Relaxed structures from a DFT study of an adlayer of CH2CHCH2 on Si-terminated MnP-type RhSi(011) (axes b < a < c)

They can include metastable forms and reference structures, such as a clean host or a free molecule. Learned potentials proposed many of the starting structures, and made any amorphous part.

A slab (C33H55Rh48Si48), relaxed in rev-vdW-DF2 with the first 48 atoms held:
184
Lattice="13.2151 0 0 -5.5688 11.9845 0 0 0 25" pbc="T T F"
Si 12.645 1.027 6
Si 5.431 1.414 6
Si 7.949 4.023 6
Si 0.735 4.41 6
Si 3.253 7.019 6
Si 9.255 7.406 6
Si -1.443 10.016 6
Si 4.559 10.403 6
Rh 10.353 0.718 6.726
Rh 1.421 2.201 6.726
Rh 5.657 3.714 6.726
Rh 9.94 5.197 6.726
Rh 0.961 6.71 6.726
Rh 5.244 8.194 6.726
Rh -3.735 9.707 6.726
Rh 0.548 11.19 6.726
Rh 3.475 0.243 6.992
Rh 7.711 1.756 6.992
Rh -1.221 3.239 6.992
Rh 3.015 4.752 6.992
Rh 7.298 6.235 6.992
Rh -1.681 7.748 6.992
Rh 2.602 9.231 6.992
Rh 6.838 10.744 6.992
Si 3.701 2.543 7.718
Si 9.702 2.93 7.718
Si -0.995 5.539 7.718
Si 5.006 5.926 7.718
Si 7.524 8.535 7.718
Si 0.31 8.922 7.718
Si 2.828 11.531 7.718
Si -4.386 11.918 7.718
Si 0.161 2.173 8.795
Si 6.162 2.559 8.795
Si 8.68 5.169 8.795
Si 1.466 5.556 8.795
Si 3.984 8.165 8.795
Si -3.23 8.552 8.795
Si -0.712 11.161 8.795
Si 5.289 11.548 8.795
Rh 6.848 0.35 9.521
Rh 11.084 1.863 9.521
Rh 2.152 3.346 9.521
Rh 6.388 4.859 9.521
Rh -2.544 6.343 9.521
Rh 1.692 7.856 9.521
Rh 5.975 9.339 9.521
Rh -3.004 10.852 9.521
Rh 8.43 2.932 9.746
Rh -0.448 4.406 9.742
Rh 8.059 7.392 9.711
Rh -0.949 8.922 9.71
Rh 7.561 11.909 9.746
Rh 4.255 1.434 9.754
Rh 3.729 5.902 9.755
Rh 3.386 10.424 9.787
Si 9.105 0.751 10.483
Si 1.951 1.074 10.457
Si 4.432 3.725 10.521
Si 10.497 4.062 10.478
Si -0.247 6.705 10.495
Si 5.771 7.065 10.457
Si 8.218 9.718 10.505
Si 1.096 10.048 10.477
Si 11.633 0.816 11.63
Si 0.944 3.284 11.622
Si 5.655 0.376 11.682
Si 6.927 3.813 11.671
Si 9.459 6.436 11.66
Si 2.194 6.729 11.696
Si 4.785 9.357 11.696
Si -2.42 9.774 11.669
Rh 3.322 0.149 12.153
Rh 7.134 6.148 12.176
Rh -1.662 7.571 12.158
Rh 2.431 9.059 12.205
Rh 7.705 1.571 12.268
Rh -1.406 3.132 12.262
Rh 9.196 4.159 12.377
Rh 2.913 4.505 12.353
Rh 4.491 7.077 12.395
Rh 8.813 8.593 12.413
Rh -0.161 10.111 12.41
Rh 6.771 10.555 12.381
Rh 0.642 0.99 12.482
Rh 0.22 5.458 12.546
Rh 4.147 11.52 12.465
Rh 5.032 2.541 12.57
Si 9.909 2.003 13.279
Si 5.285 4.961 13.341
Si -2.109 5.437 13.278
Si 0.471 7.905 13.32
Si 6.51 8.235 13.291
Si -4.001 10.863 13.286
Si 1.913 11.161 13.314
Si 2.669 2.17 13.39
H 7.201 1.588 14.079
H 0.47 2.992 14.118
C 6.292 2.265 14.319
C 12.774 0.568 14.447
C 0.047 3.955 14.392
C 2.341 5.039 14.378
C 5.055 11.181 14.438
H 12.129 1.447 14.501
C 6.505 11.277 14.459
C 0.889 5.066 14.571
H 2.757 6.035 14.572
H 6.76 3.18 14.687
H 4.688 10.178 14.68
H 9.216 7.202 14.919
H -1.614 9.828 14.888
H -0.856 3.885 14.989
H 2.818 4.312 15.034
H 8.034 4.976 14.994
H 7.005 10.478 15.012
H 4.539 11.937 15.029
H 5.022 0.648 15.061
H 0.382 0.631 15.155
C 9.642 2.174 15.222
H 9.018 3.086 15.225
C -2.439 5.651 15.167
H 0.511 5.832 15.24
C 6.615 8.118 15.208
C -3.686 10.487 15.161
C 1.704 10.952 15.231
C 2.602 2.04 15.336
C 5.217 5.034 15.281
H 6.815 7.038 15.285
C 0.397 8.015 15.26
H -4.127 9.483 15.278
H 1.984 9.891 15.257
H 0.604 10.982 15.318
H 2.707 0.943 15.418
C 5.591 1.529 15.372
H 0.136 9.074 15.395
H 8.96 1.349 15.457
H 10.201 4.759 15.456
H 4.596 5.928 15.488
H 7.56 8.591 15.52
H 3.58 2.428 15.646
H 4.57 4.19 15.576
C 10.014 6.863 15.591
H -0.486 7.465 15.618
C -2.261 10.389 15.573
H -1.496 5.606 15.735
H 2.561 8.071 15.671
H -4.236 11.155 15.843
C 7.655 4.989 16.023
H 4.532 8.173 15.954
C 1.607 7.716 16.081
C 5.561 8.463 16.198
H 0.59 2.108 16.304
C 10.683 2.293 16.282
C 1.609 2.505 16.348
C 6.346 5.043 16.263
H 11.143 3.279 16.401
C 2.284 11.583 16.451
H 7.711 0.669 16.597
C 5.612 1.855 16.679
C -1.765 10.862 16.722
H 8.384 5.008 16.834
C -2.997 7.492 16.752
H -0.723 10.711 17.012
H 10.673 0.326 17.116
C 11.075 1.34 17.14
H 6.179 2.709 17.051
H -3.598 8.345 17.067
C 1.627 7.057 17.245
H 6.016 5.106 17.31
H 5.065 1.256 17.409
C 1.904 3.327 17.365
H -2.213 7.17 17.445
C 5.812 9.046 17.377
H 2.921 9.795 17.409
H -2.397 11.407 17.431
H 2.901 3.758 17.488
C 2.827 10.881 17.454
H 0.714 6.662 17.698
H 6.829 9.342 17.653
H 2.561 6.881 17.783
H 11.827 1.558 17.901
H 1.152 3.604 18.107
H 5.025 9.25 18.101
H 3.172 11.375 18.364

A slab (C36H60Rh48Si48), relaxed in rev-vdW-DF2 with the first 48 atoms held:
192
Lattice="13.2151 0 0 -5.5688 11.9845 0 0 0 25" pbc="T T F"
Si 12.645 1.027 6
Si 5.431 1.414 6
Si 7.949 4.023 6
Si 0.735 4.41 6
Si 3.253 7.019 6
Si 9.255 7.406 6
Si -1.443 10.016 6
Si 4.559 10.403 6
Rh 10.353 0.718 6.726
Rh 1.421 2.201 6.726
Rh 5.657 3.714 6.726
Rh 9.94 5.197 6.726
Rh 0.961 6.71 6.726
Rh 5.244 8.194 6.726
Rh -3.735 9.707 6.726
Rh 0.548 11.19 6.726
Rh 3.475 0.243 6.992
Rh 7.711 1.756 6.992
Rh -1.221 3.239 6.992
Rh 3.015 4.752 6.992
Rh 7.298 6.235 6.992
Rh -1.681 7.748 6.992
Rh 2.602 9.231 6.992
Rh 6.838 10.744 6.992
Si 3.701 2.543 7.718
Si 9.702 2.93 7.718
Si -0.995 5.539 7.718
Si 5.006 5.926 7.718
Si 7.524 8.535 7.718
Si 0.31 8.922 7.718
Si 2.828 11.531 7.718
Si -4.386 11.918 7.718
Si 0.161 2.173 8.795
Si 6.162 2.559 8.795
Si 8.68 5.169 8.795
Si 1.466 5.556 8.795
Si 3.984 8.165 8.795
Si -3.23 8.552 8.795
Si -0.712 11.161 8.795
Si 5.289 11.548 8.795
Rh 6.848 0.35 9.521
Rh 11.084 1.863 9.521
Rh 2.152 3.346 9.521
Rh 6.388 4.859 9.521
Rh -2.544 6.343 9.521
Rh 1.692 7.856 9.521
Rh 5.975 9.339 9.521
Rh -3.004 10.852 9.521
Rh 8.428 2.93 9.742
Rh 8.05 7.385 9.706
Rh -0.946 8.919 9.703
Rh 4.25 1.433 9.758
Rh -0.445 4.409 9.755
Rh 3.746 5.928 9.81
Rh 3.387 10.42 9.803
Rh 7.562 11.917 9.758
Si 9.108 0.755 10.492
Si 1.939 1.089 10.482
Si 4.417 3.729 10.54
Si 10.506 4.055 10.478
Si -0.242 6.694 10.504
Si 5.764 7.087 10.481
Si 8.21 9.726 10.478
Si 1.093 10.051 10.468
Si 11.653 0.84 11.648
Si 9.43 6.399 11.623
Si -2.428 9.782 11.627
Si 5.639 0.407 11.664
Si 0.933 3.317 11.687
Si 6.902 3.808 11.682
Si 2.205 6.714 11.654
Si 4.832 9.357 11.67
Rh -1.713 7.572 12.11
Rh 3.319 0.147 12.164
Rh 7.103 6.149 12.167
Rh 2.447 9.089 12.231
Rh 7.695 1.563 12.277
Rh -1.411 3.166 12.283
Rh 9.174 4.133 12.352
Rh 2.903 4.496 12.408
Rh 8.806 8.578 12.352
Rh -0.172 10.127 12.385
Rh 6.778 10.537 12.408
Rh 0.644 0.991 12.526
Rh 4.168 11.533 12.469
Rh 5.019 2.546 12.579
Rh 0.242 5.581 12.642
Rh 4.453 7.103 12.556
Si 9.908 1.993 13.27
Si -2.123 5.454 13.291
Si 0.319 7.975 13.328
Si -3.965 10.836 13.288
Si 1.884 11.207 13.279
Si 2.627 2.17 13.402
Si 5.323 4.961 13.426
Si 6.616 8.211 13.37
H 3.111 8.915 14.024
H 7.218 1.541 14.105
C 6.269 2.162 14.322
C 3.367 7.841 14.323
H 2.433 7.286 14.42
C 12.915 0.446 14.533
H 0.096 3.391 14.464
C 2.446 4.881 14.466
C 5.086 11.243 14.456
C 6.537 11.224 14.475
C -0.038 4.459 14.64
H 9.254 6.03 14.605
H 12.357 1.375 14.669
C 1.075 5.311 14.661
H 3.119 5.676 14.736
H -3.024 9.23 14.71
H 4.648 10.273 14.696
H 6.688 3.065 14.767
H 4.955 0.512 14.861
C 10.221 5.679 15.009
H 6.98 10.367 14.985
H 10.206 0.047 15.057
H 2.68 4.002 15.053
H -0.851 9.086 15.072
C -3.558 10.138 15.056
H 0.533 0.36 15.235
C 9.654 2.169 15.192
H 9.03 3.079 15.189
H 0.955 6.239 15.22
H -0.911 7.333 15.232
H 8.023 7.472 15.185
C -0.22 8.188 15.212
H 1.938 9.814 15.213
C 1.694 10.886 15.197
C 5.516 1.352 15.284
C 2.516 1.976 15.336
H -0.867 4.732 15.292
H 7.987 4.699 15.275
H 10.067 4.651 15.35
C 6.995 7.873 15.256
H 0.597 10.93 15.309
H 2.54 0.874 15.372
C 5.237 4.813 15.355
H 6.369 6.977 15.387
H 8.985 1.369 15.529
H 4.599 3.927 15.517
H -4.494 9.789 15.511
H 4.586 5.657 15.628
C 4.007 7.996 15.626
H 3.506 2.283 15.693
H 4.757 8.777 15.681
H -1.69 11.028 15.825
H 11.501 3.133 15.904
C 10.783 2.346 16.144
H -2.752 7.596 16.086
C -2.728 10.802 16.098
C -2.661 6.511 16.196
H 0.496 2.078 16.267
C 1.522 2.445 16.342
C 7.584 4.727 16.286
C 6.267 4.801 16.432
C 2.303 11.518 16.4
C 0.456 8.296 16.536
C 6.9 8.672 16.528
H 7.627 0.581 16.582
C 5.468 1.573 16.611
H 6.127 9.442 16.628
H 2.994 6.537 16.824
C 3.763 7.307 16.757
H 0.782 9.292 16.839
H 6.013 2.393 17.079
H 8.283 4.733 17.123
H 4.878 0.925 17.263
C 10.989 1.644 17.266
H 0.3 6.282 17.25
H 3.212 9.795 17.265
C 2.984 10.858 17.347
C -3.141 11.082 17.341
C 1.824 3.229 17.387
H 5.845 4.87 17.446
C -2.37 6.018 17.408
C 0.613 7.312 17.432
H 2.834 3.623 17.54
H 10.325 0.833 17.567
H 10.912 4.941 17.59
H 8.463 7.698 17.597
C 7.668 8.448 17.601
H 4.338 7.514 17.663
H -4.163 10.868 17.661
H 11.847 1.851 17.908
H 1.068 3.508 18.125
H -2.479 11.547 18.073
H -2.185 6.678 18.256
H 3.311 11.368 18.256
H 1.075 7.519 18.4
H 7.522 9.015 18.522

A slab (C36H60Rh48Si48), relaxed in rev-vdW-DF2 with the first 48 atoms held:
192
Lattice="13.2151 0 0 -5.5688 11.9845 0 0 0 25" pbc="T T F"
Si 12.645 1.027 6
Si 5.431 1.414 6
Si 7.949 4.023 6
Si 0.735 4.41 6
Si 3.253 7.019 6
Si 9.255 7.406 6
Si -1.443 10.016 6
Si 4.559 10.403 6
Rh 10.353 0.718 6.726
Rh 1.421 2.201 6.726
Rh 5.657 3.714 6.726
Rh 9.94 5.197 6.726
Rh 0.961 6.71 6.726
Rh 5.244 8.194 6.726
Rh -3.735 9.707 6.726
Rh 0.548 11.19 6.726
Rh 3.475 0.243 6.992
Rh 7.711 1.756 6.992
Rh -1.221 3.239 6.992
Rh 3.015 4.752 6.992
Rh 7.298 6.235 6.992
Rh -1.681 7.748 6.992
Rh 2.602 9.231 6.992
Rh 6.838 10.744 6.992
Si 3.701 2.543 7.718
Si 9.702 2.93 7.718
Si -0.995 5.539 7.718
Si 5.006 5.926 7.718
Si 7.524 8.535 7.718
Si 0.31 8.922 7.718
Si 2.828 11.531 7.718
Si -4.386 11.918 7.718
Si 0.161 2.173 8.795
Si 6.162 2.559 8.795
Si 8.68 5.169 8.795
Si 1.466 5.556 8.795
Si 3.984 8.165 8.795
Si -3.23 8.552 8.795
Si -0.712 11.161 8.795
Si 5.289 11.548 8.795
Rh 6.848 0.35 9.521
Rh 11.084 1.863 9.521
Rh 2.152 3.346 9.521
Rh 6.388 4.859 9.521
Rh -2.544 6.343 9.521
Rh 1.692 7.856 9.521
Rh 5.975 9.339 9.521
Rh -3.004 10.852 9.521
Rh 4.237 1.399 9.7
Rh -0.451 4.404 9.73
Rh 8.053 7.385 9.697
Rh -0.95 8.911 9.698
Rh 3.374 10.39 9.728
Rh 8.432 2.912 9.771
Rh 3.752 5.942 9.815
Rh 7.561 11.922 9.814
Si 1.09 10.062 10.445
Si 9.112 0.707 10.526
Si 1.952 1.098 10.471
Si 4.41 3.719 10.513
Si 10.488 4.063 10.464
Si -0.225 6.678 10.514
Si 5.763 7.099 10.481
Si 8.208 9.717 10.476
Si 9.451 6.411 11.64
Si -2.413 9.785 11.601
Si 5.66 0.446 11.675
Si 11.668 0.875 11.664
Si 0.961 3.357 11.678
Si 6.914 3.801 11.698
Si 2.209 6.777 11.697
Si 4.817 9.416 11.66
Rh 3.34 0.171 12.134
Rh 7.128 6.164 12.137
Rh -1.704 7.571 12.098
Rh -1.376 3.205 12.228
Rh 2.445 9.158 12.179
Rh 7.636 1.582 12.415
Rh 9.19 4.145 12.372
Rh 2.905 4.566 12.411
Rh 8.81 8.607 12.358
Rh -0.174 10.145 12.363
Rh 0.672 0.989 12.542
Rh 4.957 2.622 12.452
Rh 6.751 10.567 12.526
Rh 4.149 11.67 12.545
Rh 4.476 7.156 12.566
Rh 0.245 5.588 12.694
Si 9.964 2.04 13.303
Si 5.298 4.969 13.325
Si -2.113 5.421 13.322
Si 0.317 7.983 13.328
Si -3.89 10.83 13.293
Si 1.841 11.258 13.296
Si 2.662 2.218 13.354
Si 6.632 8.193 13.358
H 3.485 9.011 14.225
H 0.389 3.29 14.32
H 2.544 7.504 14.445
C 5.569 10.895 14.381
C 7.25 1.833 14.539
C 2.551 4.978 14.474
C 3.548 7.94 14.497
H 4.787 11.688 14.479
C -0.172 0.633 14.6
H 5.183 0.963 14.621
C 0.131 4.312 14.6
H -2.633 9.369 14.598
C 6.908 11.287 14.648
H 12.332 1.452 14.678
H 7.379 2.916 14.671
C 1.14 5.279 14.707
H 3.178 5.821 14.718
H 5.246 9.936 14.784
H 2.886 4.12 15.048
H -3.023 6.948 14.95
H -0.512 9.431 15.016
H 1.771 9.687 14.983
C -3.307 10.139 15.017
H 8.088 1.352 15.055
C 10.406 5.871 15.105
H 8.012 7.261 15.071
C 5.994 1.399 15.222
C 10.237 2.474 15.208
H 11.21 2.982 15.19
C 5.497 4.659 15.204
H 9.428 5.377 15.171
H -1.201 7.849 15.225
C 7.059 7.8 15.216
C -0.233 8.368 15.155
H 7.5 10.543 15.181
C 1.711 10.77 15.168
H 0.672 0.732 15.283
H 2.713 0.929 15.335
C 2.75 2.03 15.291
H 9.482 3.278 15.276
H 5.143 3.625 15.35
H -0.734 4.405 15.254
H 7.709 4.864 15.267
H 0.92 6.152 15.333
H 6.317 7.001 15.389
H 3.789 2.291 15.527
H -4.136 9.593 15.486
H 0.682 10.957 15.501
H 4.769 5.293 15.734
H -1.562 11.259 15.752
C 6.816 4.796 15.897
C 4.084 7.847 15.857
C -2.556 10.902 16.049
H 4.839 8.588 16.113
H 3.72 11.076 16.061
C 2.65 11.056 16.28
C 10.123 1.633 16.427
H 0.822 2.36 16.363
C 1.896 2.562 16.395
C -2.049 5.685 16.371
C 0.521 8.237 16.445
H 1.611 8.245 16.417
H -1.104 6.226 16.464
C 7.158 8.577 16.491
C 5.845 1.498 16.551
H 9.111 1.339 16.712
H 6.419 9.357 16.705
H 2.93 6.28 16.787
C 3.713 7.037 16.872
H 4.929 1.182 17.055
H 12.163 1.541 17.058
C 11.122 1.268 17.242
H 6.635 1.914 17.181
C 6.944 4.843 17.228
H 8.828 7.54 17.314
C -2.972 11.134 17.302
H 9.879 4.339 17.413
C 10.794 4.932 17.414
C 8.056 8.305 17.446
C 2.366 3.231 17.456
H 3.428 3.474 17.557
C -0.063 8.164 17.648
H -3.95 10.798 17.649
C 2.267 11.197 17.556
H 7.913 4.949 17.715
H 4.191 7.138 17.849
H -1.149 8.18 17.772
H 1.215 11.148 17.844
H 6.066 4.805 17.88
H -2.354 11.683 18.014
H 10.921 0.684 18.143
H 1.699 3.569 18.251
H -1.795 4.865 18.306
H 8.053 8.842 18.396
H 2.997 11.349 18.354
H 0.541 8.099 18.555

A slab (C36H60Rh48Si48), relaxed in rev-vdW-DF2 with the first 48 atoms held:
192
Lattice="13.2151 0 0 -5.5688 11.9845 0 0 0 25" pbc="T T F"
Si 12.645 1.027 6
Si 5.431 1.414 6
Si 7.949 4.023 6
Si 0.735 4.41 6
Si 3.253 7.019 6
Si 9.255 7.406 6
Si -1.443 10.016 6
Si 4.559 10.403 6
Rh 10.353 0.718 6.726
Rh 1.421 2.201 6.726
Rh 5.657 3.714 6.726
Rh 9.94 5.197 6.726
Rh 0.961 6.71 6.726
Rh 5.244 8.194 6.726
Rh -3.735 9.707 6.726
Rh 0.548 11.19 6.726
Rh 3.475 0.243 6.992
Rh 7.711 1.756 6.992
Rh -1.221 3.239 6.992
Rh 3.015 4.752 6.992
Rh 7.298 6.235 6.992
Rh -1.681 7.748 6.992
Rh 2.602 9.231 6.992
Rh 6.838 10.744 6.992
Si 3.701 2.543 7.718
Si 9.702 2.93 7.718
Si -0.995 5.539 7.718
Si 5.006 5.926 7.718
Si 7.524 8.535 7.718
Si 0.31 8.922 7.718
Si 2.828 11.531 7.718
Si -4.386 11.918 7.718
Si 0.161 2.173 8.795
Si 6.162 2.559 8.795
Si 8.68 5.169 8.795
Si 1.466 5.556 8.795
Si 3.984 8.165 8.795
Si -3.23 8.552 8.795
Si -0.712 11.161 8.795
Si 5.289 11.548 8.795
Rh 6.848 0.35 9.521
Rh 11.084 1.863 9.521
Rh 2.152 3.346 9.521
Rh 6.388 4.859 9.521
Rh -2.544 6.343 9.521
Rh 1.692 7.856 9.521
Rh 5.975 9.339 9.521
Rh -3.004 10.852 9.521
Rh 8.428 2.923 9.743
Rh 8.057 7.396 9.711
Rh -0.947 8.914 9.708
Rh 3.363 10.386 9.745
Rh 4.251 1.433 9.765
Rh -0.444 4.412 9.751
Rh 3.748 5.929 9.816
Rh 7.545 11.897 9.778
Si 9.112 0.726 10.48
Si 1.949 1.08 10.473
Si 4.416 3.73 10.536
Si 10.507 4.059 10.471
Si -0.243 6.697 10.509
Si 5.769 7.092 10.466
Si 8.216 9.725 10.519
Si 1.085 10.045 10.468
Si 0.957 3.343 11.649
Si 9.443 6.451 11.645
Si 4.794 9.37 11.634
Si -2.419 9.79 11.629
Si 5.636 0.383 11.655
Si 11.676 0.867 11.657
Si 6.905 3.803 11.67
Si 2.208 6.715 11.666
Rh 7.119 6.141 12.134
Rh -1.692 7.578 12.146
Rh 3.328 0.119 12.196
Rh 2.459 9.088 12.219
Rh 7.676 1.566 12.27
Rh -1.392 3.193 12.287
Rh 9.168 4.152 12.334
Rh 0.737 1.101 12.437
Rh 2.924 4.509 12.419
Rh 8.823 8.654 12.429
Rh -0.149 10.112 12.408
Rh 4.134 11.584 12.424
Rh 6.697 10.488 12.458
Rh 5.028 2.531 12.561
Rh 0.25 5.556 12.638
Rh 4.482 7.115 12.554
Si 9.906 2.046 13.219
Si -2.121 5.447 13.288
Si 0.37 7.943 13.348
Si 1.894 11.212 13.27
Si 2.704 2.171 13.4
Si 5.329 4.953 13.41
Si 6.647 8.118 13.393
Si -3.76 10.826 13.573
H 3.122 8.912 14.011
H 7.253 1.544 14.087
C 6.268 2.123 14.301
H 0.201 3.227 14.347
C 3.432 7.857 14.323
H 0.025 0.823 14.36
C 5.587 11.186 14.36
H 10.974 0.258 14.511
C 2.425 4.855 14.483
H 2.517 7.287 14.497
C -0.027 4.269 14.58
C 6.936 10.812 14.577
C -5.179 11.779 14.61
C 1.022 5.197 14.663
H 9.272 5.811 14.695
H -2.381 9.138 14.674
H 4.799 10.526 14.724
H 5.021 0.417 14.832
H 6.656 3.032 14.757
H 3.053 5.684 14.77
C 10.285 5.53 15.038
C 9.779 1.987 15.135
H 2.702 3.99 15.074
H 8.139 7.313 15.118
C -3.083 9.855 15.124
H 7.149 9.892 15.107
H -0.891 4.416 15.225
H -0.428 9.202 15.207
H 2.171 9.881 15.232
C 1.85 10.93 15.215
H 9.312 1.009 15.331
C 5.551 1.275 15.259
C 2.594 1.937 15.334
H 8.033 4.398 15.294
C 5.265 4.798 15.343
H 0.832 6.086 15.261
H 6.5 6.781 15.344
H -0.842 7.493 15.346
C 7.109 7.691 15.253
C 0.006 8.189 15.268
H 2.722 0.841 15.375
H 9.004 2.713 15.428
H 10.226 4.486 15.374
H 0.767 10.915 15.417
H 4.647 3.896 15.503
H 4.919 8.853 15.516
H -3.953 9.293 15.501
H 11.957 1.954 15.552
H 4.598 5.627 15.62
C 4.165 8.07 15.565
H -4.697 11.86 15.6
H 3.553 2.326 15.696
C 10.979 2.104 16.018
H -2.698 7.478 16.037
H -1.442 10.979 16.057
H 0.569 1.874 16.25
C -2.588 6.401 16.191
C -2.463 10.621 16.23
C 1.559 2.33 16.328
C 7.613 4.561 16.286
C 2.517 11.646 16.336
C 6.31 4.791 16.413
H 7.721 0.668 16.548
C 0.815 8.119 16.519
C 5.494 1.497 16.585
C 7.041 8.41 16.572
C 4.003 7.431 16.739
H 1.44 8.984 16.747
H 6.228 9.121 16.749
H 3.235 6.671 16.879
H 6.004 2.343 17.05
H 8.302 4.584 17.133
H 3.782 10.092 17.07
H 4.925 0.835 17.242
C 3.421 11.116 17.176
C 10.94 2.329 17.336
H 0.189 6.234 17.313
C 1.781 3.152 17.364
H 5.911 5 17.416
C -2.272 5.963 17.416
C 0.788 7.136 17.43
C -3.05 10.924 17.398
H 2.752 3.633 17.517
H 8.707 7.493 17.534
H -2.176 4.896 17.633
H 4.636 7.661 17.598
C 7.873 8.192 17.597
H -4.06 10.581 17.633
H 11.854 2.361 17.934
H 9.995 2.486 17.863
H 3.814 11.699 18.01
H 0.998 3.383 18.088
H -2.087 6.661 18.234
H -2.539 11.519 18.156
H 1.383 7.219 18.342
H 7.727 8.709 18.548

A slab (C36H60Rh48Si48), relaxed in rev-vdW-DF2 with the first 48 atoms held:
192
Lattice="13.2151 0 0 -5.5688 11.9845 0 0 0 25" pbc="T T F"
Si 12.645 1.027 6
Si 5.431 1.414 6
Si 7.949 4.023 6
Si 0.735 4.41 6
Si 3.253 7.019 6
Si 9.255 7.406 6
Si -1.443 10.016 6
Si 4.559 10.403 6
Rh 10.353 0.718 6.726
Rh 1.421 2.201 6.726
Rh 5.657 3.714 6.726
Rh 9.94 5.197 6.726
Rh 0.961 6.71 6.726
Rh 5.244 8.194 6.726
Rh -3.735 9.707 6.726
Rh 0.548 11.19 6.726
Rh 3.475 0.243 6.992
Rh 7.711 1.756 6.992
Rh -1.221 3.239 6.992
Rh 3.015 4.752 6.992
Rh 7.298 6.235 6.992
Rh -1.681 7.748 6.992
Rh 2.602 9.231 6.992
Rh 6.838 10.744 6.992
Si 3.701 2.543 7.718
Si 9.702 2.93 7.718
Si -0.995 5.539 7.718
Si 5.006 5.926 7.718
Si 7.524 8.535 7.718
Si 0.31 8.922 7.718
Si 2.828 11.531 7.718
Si -4.386 11.918 7.718
Si 0.161 2.173 8.795
Si 6.162 2.559 8.795
Si 8.68 5.169 8.795
Si 1.466 5.556 8.795
Si 3.984 8.165 8.795
Si -3.23 8.552 8.795
Si -0.712 11.161 8.795
Si 5.289 11.548 8.795
Rh 6.848 0.35 9.521
Rh 11.084 1.863 9.521
Rh 2.152 3.346 9.521
Rh 6.388 4.859 9.521
Rh -2.544 6.343 9.521
Rh 1.692 7.856 9.521
Rh 5.975 9.339 9.521
Rh -3.004 10.852 9.521
Rh 8.428 2.925 9.739
Rh 8.059 7.392 9.71
Rh -0.947 8.915 9.713
Rh 4.249 1.434 9.768
Rh -0.442 4.415 9.761
Rh 3.75 5.936 9.837
Rh 3.371 10.412 9.772
Rh 7.548 11.898 9.754
Si 9.121 0.738 10.491
Si 1.943 1.078 10.468
Si 4.415 3.732 10.54
Si 10.51 4.056 10.476
Si -0.237 6.703 10.515
Si 5.773 7.091 10.476
Si 8.23 9.722 10.499
Si 1.085 10.047 10.469
Si 11.668 0.85 11.641
Si 0.943 3.341 11.647
Si 9.456 6.444 11.638
Si 4.753 9.353 11.619
Si -2.418 9.79 11.63
Si 5.62 0.377 11.66
Si 6.898 3.794 11.665
Si 2.217 6.722 11.707
Rh 7.126 6.131 12.133
Rh 3.299 0.122 12.2
Rh -1.674 7.578 12.165
Rh 2.428 9.092 12.204
Rh 7.683 1.553 12.256
Rh -1.413 3.164 12.306
Rh 9.163 4.149 12.329
Rh 6.687 10.44 12.299
Rh 0.714 1.105 12.421
Rh 2.918 4.504 12.429
Rh 8.843 8.644 12.414
Rh -0.159 10.112 12.41
Rh 4.173 11.562 12.485
Rh 5.021 2.526 12.565
Rh 0.236 5.532 12.622
Rh 4.497 7.125 12.58
Si 9.879 2.039 13.247
Si -2.128 5.445 13.292
Si 1.883 11.202 13.288
Si 2.674 2.165 13.408
Si 5.324 4.951 13.413
Si 0.42 7.938 13.361
Si 6.66 8.13 13.353
Si -3.797 10.785 13.595
H 7.226 1.554 14.079
H 3.464 9.003 14.139
H 0.041 0.71 14.348
C 6.269 2.165 14.302
H 0.182 3.194 14.322
C 6.643 10.832 14.377
C 5.36 11.486 14.368
C 2.391 4.884 14.484
C 3.7 7.976 14.495
C -0.057 4.235 14.551
C 0.976 5.181 14.646
H -2.104 9.348 14.556
C -5.313 11.611 14.562
H 11.013 0.527 14.714
H 6.681 3.072 14.743
H 9.264 5.814 14.685
H 2.755 7.45 14.665
H 5.005 0.484 14.83
H 2.979 5.75 14.757
H 8.463 7.645 14.754
H 6.636 9.895 14.922
H 4.553 10.932 14.865
C 10.276 5.547 15.04
H 2.698 4.039 15.094
C 7.421 7.77 15.133
C -2.895 9.905 15.081
C 9.636 2.111 15.152
H -0.921 4.381 15.195
H 2.12 9.878 15.226
C 1.797 10.927 15.23
C 5.529 1.342 15.261
C 2.509 1.914 15.34
H 8.912 2.926 15.308
C 5.225 4.804 15.338
H 0.759 6.054 15.252
H 7.076 6.752 15.349
C 0.096 8.144 15.297
H -0.283 9.179 15.296
H 2.625 0.816 15.363
H 9.078 1.198 15.409
H 10.218 4.509 15.395
H 8.01 4.567 15.387
H -0.785 7.493 15.402
H 0.71 10.91 15.408
H 4.588 3.913 15.481
H -3.62 9.17 15.454
H 4.566 5.646 15.585
H -4.966 11.627 15.618
H 3.453 2.297 15.749
H 11.794 2.332 15.656
C 4.452 8.106 15.743
H 5.237 8.865 15.769
H -2.687 7.51 16.017
H -1.445 11.259 16.014
C 10.796 2.243 16.094
H 0.456 1.789 16.169
C -2.621 6.433 16.19
C -2.352 10.682 16.218
C 1.425 2.282 16.289
C 7.542 4.63 16.367
C 6.223 4.774 16.446
C 7.51 8.55 16.41
H 7.77 9.609 16.352
C 2.437 11.625 16.378
C 0.97 7.991 16.498
H 7.604 0.625 16.622
C 5.455 1.569 16.587
H 1.726 8.76 16.662
C 4.218 7.449 16.895
H 3.417 6.714 16.987
H 5.968 2.408 17.056
H 3.759 10.093 17.065
H 4.877 0.911 17.239
H 8.197 4.622 17.24
C 3.354 11.096 17.203
C 1.578 3.11 17.332
C 10.696 2.232 17.428
H 5.763 4.875 17.441
C -2.369 6.006 17.433
H 0.123 6.236 17.372
C 0.859 7.038 17.433
H 2.525 3.623 17.524
C -2.857 10.729 17.46
C 7.386 8.037 17.64
H 10.897 4.94 17.672
H -3.739 10.152 17.745
H 7.169 6.983 17.807
H 4.813 7.657 17.785
H 9.728 2.152 17.93
H 0.758 3.317 18.022
H 11.58 2.303 18.064
H 3.721 11.661 18.061
H -2.202 6.713 18.247
H -2.393 11.336 18.238
H 1.512 7.045 18.309
H 7.516 8.668 18.521
